Relaxed structures: AgZnGaTe3

In AgZnGaTe3, a fraction x of the Ga atoms was replaced by Al. Every composition used one cell of 12 atoms with 2 of these sites, and the atoms and the lattice relaxed.

AgZnGaTe3 (P1), relaxed in LDA (CP2K):
12
Lattice="7.1681 2.1535 -0.0167 4.521 -2.1542 5.5763 2.6474 -4.3073 -5.5925" pbc="T T T"
Te 5.849 -2.154 -2.416
Zn 10.442 -4.308 -1.881
Zn 3.274 -2.154 -1.865
Te 9.855 -2.155 -0.521
Te 2.687 -0.001 -0.505
Ag 7.171 -2.153 -0.029
Te 6.502 -4.307 1.474
Te 6.502 0 1.474
Ga 11.117 -2.154 1.763
Ga 3.949 0 1.78
Te 10.37 0 3.16
Ag 4.523 -2.154 5.564

Ag2Zn2AlGaTe6 (P1), relaxed in LDA (CP2K):
12
Lattice="7.1708 2.1519 -0.0207 4.5196 -2.1524 5.5743 2.6515 -4.3042 -5.5948" pbc="T T T"
Te 5.851 -2.15 -2.428
Zn 3.273 -2.149 -1.866
Te 9.859 -2.153 -0.531
Te 2.696 0 -0.494
Ag 7.175 -2.148 -0.037
Te 6.511 -4.304 1.466
Te 6.486 -0.001 1.479
Ga 11.13 -2.15 1.746
Al 3.943 -0.002 1.79
Te 10.373 -0.002 3.151
Zn 7.795 -0.005 3.706
Ag 4.523 -2.157 5.564

AgZnAlTe3 (started in P1), relaxed in LDA (CP2K):
{"group": "Cm", "cell": {"a": 14.347, "b": 4.302, "c": 6.194, "beta": 115.57}, "sites": [["Ag", "2a", 0.4999, 0.5, 0.0023], ["Al", "2a", 0.1652, 0.5, 0.6793], ["Te", "2a", 0.1718, 0, 0.4323], ["Te", "2a", 0.3282, 0.5, 0.0879], ["Te", "2a", 0.4979, 0, 0.7329], ["Zn", "2a", 0.3334, 0, 0.3326]]}
